Relaxed structures: I4/mcm Ta2Si(112) on Fm-3m Cu(111)

1 cell of Ta2Si(112) on 8 of Cu(111), with [11-1] along [10-1]; the film is strained by +0.5% and +0.4% in the plane and −0.3% along its normal. The learned potential PET-MAD placed the film on the substrate, for up to three pairs of terminations. DFT then relaxed up to 6 Å on each side of the interface, with the rest of the substrate held and the rest of the film rigid, and the same atoms of each slab alone.

The interface (48 Cu, 12 Si and 24 Ta atoms), relaxed in r2SCAN+rVV10:
84
Lattice="5.0479 0 0 0 8.7432 0 0 0 38.4" pbc="T T F"
Cu 1.262 0.724 7.43
Cu 3.787 0.724 7.43
Cu 0.001 2.909 7.43
Cu 2.525 2.909 7.43
Cu 1.262 5.095 7.43
Cu 3.787 5.095 7.43
Cu 0.001 7.281 7.43
Cu 2.525 7.281 7.43
Cu 0 1.452 9.458
Cu 2.524 1.452 9.458
Cu 1.262 3.638 9.458
Cu 3.786 3.638 9.458
Cu 0 5.824 9.458
Cu 2.524 5.824 9.458
Cu 1.262 8.009 9.458
Cu 3.786 8.009 9.458
Cu 0.005 0.002 11.491
Cu 2.529 0.002 11.491
Cu 1.267 2.188 11.491
Cu 3.791 2.188 11.491
Cu 0.005 4.374 11.491
Cu 2.529 4.374 11.491
Cu 1.267 6.559 11.491
Cu 3.791 6.559 11.491
Cu 1.261 5.094 13.511
Cu 3.799 5.087 13.52
Cu 0.007 7.297 13.535
Cu 2.527 7.297 13.527
Cu 3.794 0.746 13.556
Cu 1.269 0.757 13.566
Cu 0.001 2.918 13.576
Cu 2.533 2.915 13.577
Cu 0.007 5.803 15.545
Cu 2.537 5.784 15.496
Cu 1.268 3.636 15.615
Cu 1.27 8.041 15.572
Cu 3.784 8.032 15.567
Cu 2.552 1.459 15.68
Cu 5.036 1.467 15.675
Cu 3.792 3.613 15.676
Cu 3.746 6.548 17.481
Cu 1.34 6.555 17.491
Cu 1.277 2.205 17.67
Cu 0.011 4.415 17.69
Cu 2.519 4.404 17.692
Cu 0.006 8.713 17.684
Cu 2.52 8.722 17.708
Cu 3.794 2.211 18.531
Ta 0.056 6.598 19.639
Si 3.77 0.108 19.777
Si 3.772 4.336 19.769
Ta 1.226 0.833 19.962
Ta 1.229 3.604 19.972
Ta 2.552 6.593 20.556
Ta 3.839 2.223 21.38
Si 2.538 0.038 22.07
Si 2.541 4.409 22.072
Ta 5.042 5.149 22.095
Ta 5.039 8.039 22.098
Ta 1.251 2.223 22.812
Ta 2.569 6.595 23.546
Si 1.287 0.034 24.265
Ta 3.807 0.789 24.266
Ta 3.808 3.655 24.266
Si 1.288 4.41 24.264
Ta 5.033 6.593 24.984
Ta 1.295 2.222 25.742
Si 0.016 0.034 26.435
Si 0.018 4.412 26.438
Ta 2.549 5.209 26.427
Ta 2.548 7.976 26.429
Ta 3.761 2.224 27.113
Ta 0.113 6.595 27.899
Si 3.796 0.023 28.58
Ta 1.31 0.793 28.598
Ta 1.31 3.652 28.605
Si 3.795 4.425 28.582
Ta 2.541 6.595 29.418
Ta 3.873 2.223 29.997
Ta 0.202 5.184 30.587
Ta 0.201 8.011 30.587
Si 2.684 0.008 30.959
Si 2.685 4.436 30.958
Ta 1.319 2.225 31.083

The strained slab of I4/mcm Ta2Si(112) alone (12 Si and 24 Ta atoms), relaxed in r2SCAN+rVV10:
36
Lattice="5.0479 0 0 0 8.7432 0 0 0 25.6" pbc="T T F"
Ta 0.065 6.595 7.097
Si 3.75 0.06 7.165
Si 3.751 4.388 7.166
Ta 1.177 0.81 7.536
Ta 1.178 3.638 7.536
Ta 2.57 6.595 8.099
Ta 3.846 2.224 8.677
Si 2.599 0.052 9.544
Si 2.599 4.395 9.544
Ta 0.05 5.148 9.523
Ta 0.05 8.043 9.523
Ta 1.249 2.224 10.235
Ta 2.603 6.595 11.029
Si 1.318 0.045 11.711
Ta 3.84 0.805 11.722
Ta 3.841 3.643 11.723
Si 1.318 4.402 11.711
Ta 0.028 6.595 12.426
Ta 1.338 2.224 13.184
Si 0.059 0.036 13.878
Si 0.061 4.414 13.881
Ta 2.592 5.211 13.869
Ta 2.592 7.978 13.872
Ta 3.804 2.226 14.556
Ta 0.156 6.597 15.342
Si 3.839 0.025 16.023
Ta 1.354 0.795 16.041
Ta 1.353 3.654 16.048
Si 3.838 4.427 16.024
Ta 2.585 6.597 16.86
Ta 3.916 2.225 17.44
Ta 0.245 5.186 18.029
Ta 0.244 8.013 18.03
Si 2.728 0.01 18.401
Si 2.729 4.438 18.401
Ta 1.362 2.227 18.526

The interface (48 Cu, 12 Si and 24 Ta atoms), relaxed in r2SCAN+rVV10:
84
Lattice="5.0479 0 0 0 8.7432 0 0 0 38.4" pbc="T T F"
Cu 1.262 0.724 7.104
Cu 3.787 0.724 7.104
Cu 0.001 2.909 7.104
Cu 2.525 2.909 7.104
Cu 1.262 5.095 7.104
Cu 3.787 5.095 7.104
Cu 0.001 7.281 7.104
Cu 2.525 7.281 7.104
Cu 0 1.452 9.132
Cu 2.524 1.452 9.132
Cu 1.262 3.638 9.132
Cu 3.786 3.638 9.132
Cu 0 5.824 9.132
Cu 2.524 5.824 9.132
Cu 1.262 8.009 9.132
Cu 3.786 8.009 9.132
Cu 0.005 0.002 11.164
Cu 2.529 0.002 11.164
Cu 1.267 2.188 11.164
Cu 3.791 2.188 11.164
Cu 0.005 4.374 11.164
Cu 2.529 4.374 11.164
Cu 1.267 6.559 11.164
Cu 3.791 6.559 11.164
Cu 3.792 0.742 13.239
Cu 1.267 0.758 13.229
Cu 0.01 2.92 13.211
Cu 2.529 2.922 13.209
Cu 1.269 5.118 13.216
Cu 3.8 5.106 13.202
Cu 0.004 7.307 13.223
Cu 2.531 7.298 13.213
Cu 1.27 3.637 15.247
Cu 3.798 3.622 15.243
Cu 2.57 5.813 15.249
Cu 1.278 8.041 15.234
Cu 2.54 1.489 15.306
Cu 5.04 1.484 15.32
Cu 5.04 5.847 15.255
Cu 3.776 7.991 15.296
Cu 0.007 4.385 17.225
Cu 1.334 6.562 17.188
Cu 0.017 0.005 17.264
Cu 2.522 0.075 17.315
Cu 2.531 4.339 17.258
Cu 1.256 2.216 17.448
Cu 3.793 2.208 17.539
Cu 3.834 6.541 18.067
Si 3.8 0.031 19.301
Si 3.793 4.203 19.275
Ta 1.231 5.136 19.463
Ta 1.231 7.853 19.479
Ta 2.278 2.107 20.079
Ta 3.774 6.481 20.799
Ta 0.02 3.543 21.536
Si 2.542 4.292 21.512
Si 2.548 8.673 21.523
Ta 0.023 0.687 21.551
Ta 1.206 6.484 22.247
Ta 2.553 2.114 22.978
Si 1.278 4.296 23.701
Ta 3.796 5.043 23.684
Ta 3.799 7.919 23.688
Si 1.281 8.67 23.706
Ta 5.031 2.111 24.413
Ta 1.294 6.483 25.171
Ta 2.528 0.744 25.877
Ta 2.529 3.479 25.88
Si 0.004 4.296 25.878
Si 0.005 8.67 25.88
Ta 3.744 6.484 26.54
Ta 0.083 2.112 27.368
Si 3.805 4.271 28.047
Ta 1.31 5.053 28.035
Ta 1.309 7.912 28.04
Si 3.802 8.699 28.044
Ta 2.494 2.114 28.764
Ta 3.828 6.487 29.388
Ta 0.121 0.712 30.17
Ta 0.125 3.515 30.179
Si 2.64 4.384 30.381
Si 2.638 8.587 30.39
Ta 1.147 6.485 30.536
Ta 2.454 2.117 31.402

The strained slab of I4/mcm Ta2Si(112) alone (12 Si and 24 Ta atoms), relaxed in r2SCAN+rVV10:
36
Lattice="5.0479 0 0 0 8.7432 0 0 0 25.6" pbc="T T F"
Si 3.721 4.268 6.715
Si 3.722 8.738 6.716
Ta 1.209 5.151 7.005
Ta 1.21 7.855 7.004
Ta 2.428 2.131 7.642
Ta 3.81 6.503 8.106
Ta 0.103 0.701 8.943
Ta 0.103 3.562 8.943
Si 2.627 4.338 8.989
Si 2.627 8.667 8.989
Ta 1.226 6.503 9.691
Ta 2.616 2.131 10.443
Si 1.323 4.319 11.145
Ta 3.843 5.075 11.137
Ta 3.844 7.931 11.137
Si 1.322 8.687 11.144
Ta 0.04 2.131 11.85
Ta 1.351 6.503 12.608
Ta 2.585 0.764 13.314
Ta 2.586 3.499 13.317
Si 0.061 4.316 13.315
Si 0.062 8.69 13.317
Ta 3.801 6.504 13.976
Ta 0.139 2.132 14.805
Si 3.862 4.291 15.484
Ta 1.367 5.072 15.471
Ta 1.366 7.932 15.477
Si 3.859 8.719 15.48
Ta 2.551 2.134 16.201
Ta 3.885 6.507 16.825
Ta 0.178 0.732 17.606
Ta 0.182 3.535 17.616
Si 2.697 4.404 17.818
Si 2.695 8.607 17.827
Ta 1.203 6.505 17.973
Ta 2.511 2.137 18.839

The interface (48 Cu, 12 Si and 24 Ta atoms), relaxed in r2SCAN+rVV10:
84
Lattice="5.0479 0 0 0 8.7432 0 0 0 38.4" pbc="T T F"
Cu 1.262 0.724 7.296
Cu 3.787 0.724 7.296
Cu 0.001 2.909 7.296
Cu 2.525 2.909 7.296
Cu 1.262 5.095 7.296
Cu 3.787 5.095 7.296
Cu 0.001 7.281 7.296
Cu 2.525 7.281 7.296
Cu 0 1.452 9.324
Cu 2.524 1.452 9.324
Cu 1.262 3.638 9.324
Cu 3.786 3.638 9.324
Cu 0 5.824 9.324
Cu 2.524 5.824 9.324
Cu 1.262 8.009 9.324
Cu 3.786 8.009 9.324
Cu 0.005 0.002 11.356
Cu 2.529 0.002 11.356
Cu 1.267 2.188 11.356
Cu 3.791 2.188 11.356
Cu 0.005 4.374 11.356
Cu 2.529 4.374 11.356
Cu 1.267 6.559 11.356
Cu 3.791 6.559 11.356
Cu 3.802 5.066 13.331
Cu 1.272 0.785 13.365
Cu 1.269 5.085 13.378
Cu 2.537 7.298 13.412
Cu 5.04 7.296 13.415
Cu 3.786 0.724 13.471
Cu 0.013 2.921 13.451
Cu 2.534 2.923 13.465
Cu 2.623 5.722 15.31
Cu 4.994 5.743 15.342
Cu 1.254 8.186 15.32
Cu 0.005 1.466 15.5
Cu 2.539 1.464 15.54
Cu 3.808 3.619 15.54
Cu 1.278 3.66 15.592
Cu 3.777 7.969 15.653
Cu 1.33 6.623 16.881
Cu 3.841 2.177 17.508
Cu 1.245 2.173 17.575
Cu 0.008 4.383 17.731
Cu 2.541 0.017 17.841
Cu 2.543 4.335 17.821
Cu 3.781 6.538 17.805
Cu 0.012 8.741 17.794
Ta 1.231 6.519 19.155
Ta 2.73 2.153 19.791
Si 1.301 0.055 20.136
Si 1.291 4.241 20.135
Ta 3.816 5.07 20.238
Ta 3.821 7.963 20.251
Ta 0.063 2.145 20.993
Ta 1.412 6.517 21.776
Si 0.077 4.347 22.425
Si 0.082 8.688 22.429
Ta 2.584 0.718 22.464
Ta 2.58 3.578 22.465
Ta 3.853 6.519 23.162
Ta 0.128 2.147 23.898
Si 3.878 4.333 24.633
Ta 1.353 5.151 24.63
Ta 1.354 7.886 24.633
Si 3.877 8.703 24.631
Ta 2.588 2.146 25.34
Ta 3.898 6.518 26.098
Ta 0.103 0.751 26.788
Ta 0.102 3.54 26.79
Si 2.621 4.342 26.786
Si 2.623 8.696 26.788
Ta 1.31 6.52 27.501
Ta 2.732 2.147 28.212
Si 1.353 4.305 28.928
Si 1.354 8.734 28.929
Ta 3.892 5.091 28.966
Ta 3.893 7.945 28.97
Ta 0.123 2.147 29.744
Ta 1.51 6.518 30.292
Ta 2.785 0.808 30.91
Ta 2.781 3.492 30.912
Si 0.27 4.365 31.179
Si 0.275 8.672 31.181

The strained slab of I4/mcm Ta2Si(112) alone (12 Si and 24 Ta atoms), relaxed in r2SCAN+rVV10:
36
Lattice="5.0479 0 0 0 8.7432 0 0 0 25.6" pbc="T T F"
Ta 1.642 6.509 6.73
Ta 2.752 2.137 7.617
Si 1.283 0.012 7.762
Si 1.282 4.261 7.759
Ta 3.806 5.084 7.955
Ta 3.807 7.934 7.954
Ta 0.109 2.136 8.693
Ta 1.43 6.508 9.375
Ta 2.597 0.691 10.107
Ta 2.597 3.583 10.107
Si 0.099 4.352 10.09
Si 0.099 8.665 10.091
Ta 3.862 6.508 10.814
Ta 0.148 2.137 11.556
Si 3.9 4.324 12.29
Ta 1.375 5.142 12.287
Ta 1.376 7.876 12.29
Si 3.899 8.694 12.287
Ta 2.609 2.137 12.996
Ta 3.92 6.509 13.754
Ta 0.125 0.742 14.444
Ta 0.124 3.531 14.447
Si 2.643 4.333 14.442
Si 2.645 8.686 14.444
Ta 1.331 6.511 15.158
Ta 2.754 2.137 15.868
Si 1.375 4.296 16.584
Ta 3.914 5.082 16.622
Ta 3.914 7.936 16.627
Si 1.376 8.725 16.585
Ta 0.145 2.138 17.401
Ta 1.532 6.509 17.949
Ta 2.807 0.799 18.566
Ta 2.803 3.483 18.568
Si 0.291 4.356 18.835
Si 0.297 8.663 18.837
